Relaxed structures from a DFT study of Zn on Al's site at the intrinsic stacking fault on (111) in AlSb (F-43m)

They can include metastable forms, forms that only their symmetry keeps from distorting, and reference structures, such as a clean host or a free molecule. Many lattices were held, and may come from another functional. Learned potentials proposed many of the starting structures, and made any amorphous part.

A periodic cell with the fault and a point defect at one site (95 Al, 96 Sb and 1 Zn atoms, charge -1), relaxed in r2SCAN:
192
Lattice="13.1117 -7.5701 0 0 15.1401 0 0 0 28.5801" pbc="T T T"
Sb 10.935 -3.792 2.648
Sb 0 0.001 2.619
Sb 4.36 -0.003 2.648
Sb 2.177 3.778 2.648
Sb 10.929 3.796 2.648
Sb 8.751 7.567 2.648
Sb 2.183 11.366 2.648
Sb 6.556 -3.785 2.654
Sb 8.741 0 2.656
Sb 6.556 3.785 2.654
Sb 0 7.571 2.654
Sb 4.371 7.571 2.656
Al 8.747 -5.049 3.534
Al 6.547 -1.257 3.536
Al 10.927 -1.27 3.536
Al 2.154 -1.243 3.542
Al 0 2.489 3.542
Al 4.365 2.52 3.534
Al 8.749 2.529 3.536
Al 2.185 6.3 3.536
Al 6.565 6.313 3.536
Al 10.957 6.327 3.542
Al 0 10.101 3.534
Al 4.363 10.099 3.536
Sb 8.743 -5.047 6.218
Sb 2.189 -1.263 6.225
Sb 6.555 -1.262 6.219
Sb 10.927 -1.262 6.219
Sb 0 2.528 6.225
Sb 4.369 2.523 6.218
Sb 8.741 2.525 6.219
Sb 2.184 6.308 6.219
Sb 6.557 6.308 6.219
Sb 10.922 6.307 6.225
Sb 0 10.096 6.218
Sb 4.37 10.095 6.219
Al 10.929 -6.309 7.111
Al 4.37 -2.523 7.115
Al 8.741 -2.524 7.108
Al 2.183 1.261 7.111
Al 6.555 1.262 7.108
Al 10.927 1.263 7.108
Al 0 5.047 7.115
Al 4.371 5.046 7.108
Al 8.742 5.047 7.115
Al 2.185 8.833 7.108
Al 6.557 8.833 7.108
Al 0 12.62 7.111
Sb 10.926 -6.308 9.791
Sb 4.372 -2.524 9.794
Sb 8.741 -2.523 9.789
Sb 2.185 1.262 9.791
Sb 6.555 1.262 9.789
Sb 10.926 1.262 9.789
Sb 0 5.049 9.794
Sb 4.37 5.047 9.789
Sb 8.739 5.046 9.794
Sb 2.185 8.832 9.789
Sb 6.556 8.832 9.789
Sb 0 12.617 9.791
Al 6.557 -3.785 10.691
Al 10.926 -3.784 10.689
Al 0 0.001 10.689
Al 4.371 0.001 10.689
Al 8.741 0 10.688
Al 2.186 3.786 10.689
Al 6.555 3.785 10.691
Al 10.926 3.785 10.689
Al 0 7.572 10.691
Al 4.37 7.571 10.688
Al 8.741 7.571 10.69
Al 2.185 11.355 10.689
Sb 6.556 -3.785 13.38
Sb 10.925 -3.785 13.379
Sb 0 0 13.379
Sb 4.37 0.001 13.379
Sb 8.741 0 13.378
Sb 2.186 3.785 13.379
Sb 6.555 3.785 13.38
Sb 10.926 3.785 13.379
Sb 0 7.571 13.38
Sb 4.37 7.57 13.378
Sb 8.741 7.571 13.379
Sb 2.185 11.355 13.379
Al 10.926 -6.308 14.283
Al 4.37 -2.523 14.281
Al 8.741 -2.523 14.283
Al 2.185 1.262 14.283
Al 6.556 1.262 14.283
Al 10.925 1.262 14.283
Al -0.001 5.047 14.281
Al 4.37 5.047 14.283
Al 8.741 5.047 14.281
Al 2.185 8.832 14.283
Al 6.555 8.832 14.283
Al -0.001 12.617 14.283
Sb 10.927 -6.308 16.969
Sb 4.37 -2.522 16.967
Sb 8.742 -2.523 16.97
Sb 2.185 1.262 16.969
Sb 6.556 1.262 16.97
Sb 10.926 1.263 16.969
Sb 0 5.046 16.967
Sb 4.37 5.047 16.969
Sb 8.742 5.048 16.967
Sb 2.186 8.833 16.97
Sb 6.556 8.832 16.97
Sb 0 12.618 16.969
Al 6.554 -3.783 17.866
Al 10.927 -3.785 17.869
Al 0 0.001 17.871
Al 4.37 0.001 17.869
Al 8.741 0.001 17.869
Al 2.185 3.785 17.869
Al 6.558 3.787 17.866
Al 10.927 3.786 17.868
Al 0 7.569 17.866
Al 4.371 7.571 17.869
Al 8.742 7.571 17.869
Al 2.185 11.356 17.869
Sb 6.553 -3.783 20.538
Sb 10.927 -3.787 20.541
Sb 0 0.001 20.543
Sb 4.368 0.001 20.541
Sb 8.741 0.001 20.542
Sb 2.184 3.783 20.541
Sb 6.559 3.787 20.538
Sb 10.928 3.788 20.541
Sb 0 7.567 20.538
Sb 4.371 7.571 20.542
Sb 8.743 7.571 20.541
Sb 2.184 11.358 20.541
Al 8.738 -5.044 21.434
Al 2.184 -1.26 21.447
Al 6.554 -1.26 21.437
Al 10.927 -1.263 21.437
Al 0 2.522 21.447
Al 4.374 2.526 21.434
Al 8.743 2.525 21.437
Al 2.185 6.307 21.437
Al 6.558 6.31 21.437
Al 10.928 6.31 21.447
Al 0 10.09 21.434
Al 4.369 10.095 21.437
Sb 8.74 -5.046 24.103
Sb 2.176 -1.256 24.117
Sb 6.552 -1.26 24.11
Sb 10.927 -1.265 24.11
Sb 0 2.513 24.117
Sb 4.371 2.524 24.103
Sb 8.745 2.526 24.11
Sb 2.185 6.305 24.11
Sb 6.56 6.31 24.11
Sb 10.935 6.314 24.117
Sb 0 10.093 24.103
Sb 4.367 10.097 24.11
Al 10.917 -6.302 25.033
Al 4.361 -2.517 25.006
Al 8.737 -2.524 25.001
Al 2.194 1.268 25.033
Al 6.557 1.267 25.001
Al 10.93 1.259 25.001
Al 0 5.037 25.006
Al 4.375 5.045 25.001
Al 8.751 5.052 25.006
Al 2.182 8.829 25.001
Al 6.555 8.837 25.001
Al 0 12.607 25.034
Sb 10.961 -6.328 27.685
Sb 4.358 -2.516 27.679
Sb 8.738 -2.521 27.675
Sb 2.151 1.243 27.686
Sb 6.559 1.264 27.675
Sb 10.927 1.258 27.675
Sb 0 5.033 27.679
Sb 4.374 5.049 27.675
Sb 8.753 5.054 27.679
Sb 2.186 8.829 27.675
Sb 6.553 8.834 27.675
Sb 0 12.657 27.686
Al 10.916 -3.817 28.542
Al 4.348 0.026 28.542
Al 2.196 3.754 28.542
Al 10.959 3.793 28.542
Al 8.764 7.596 28.542
Al 2.152 11.363 28.542
Al 6.546 -3.779 28.553
Zn 0.001 0.001 28.564
Al 8.742 0 28.556
Al 6.566 3.791 28.553
Al 0 7.559 28.553
Al 4.371 7.571 28.556
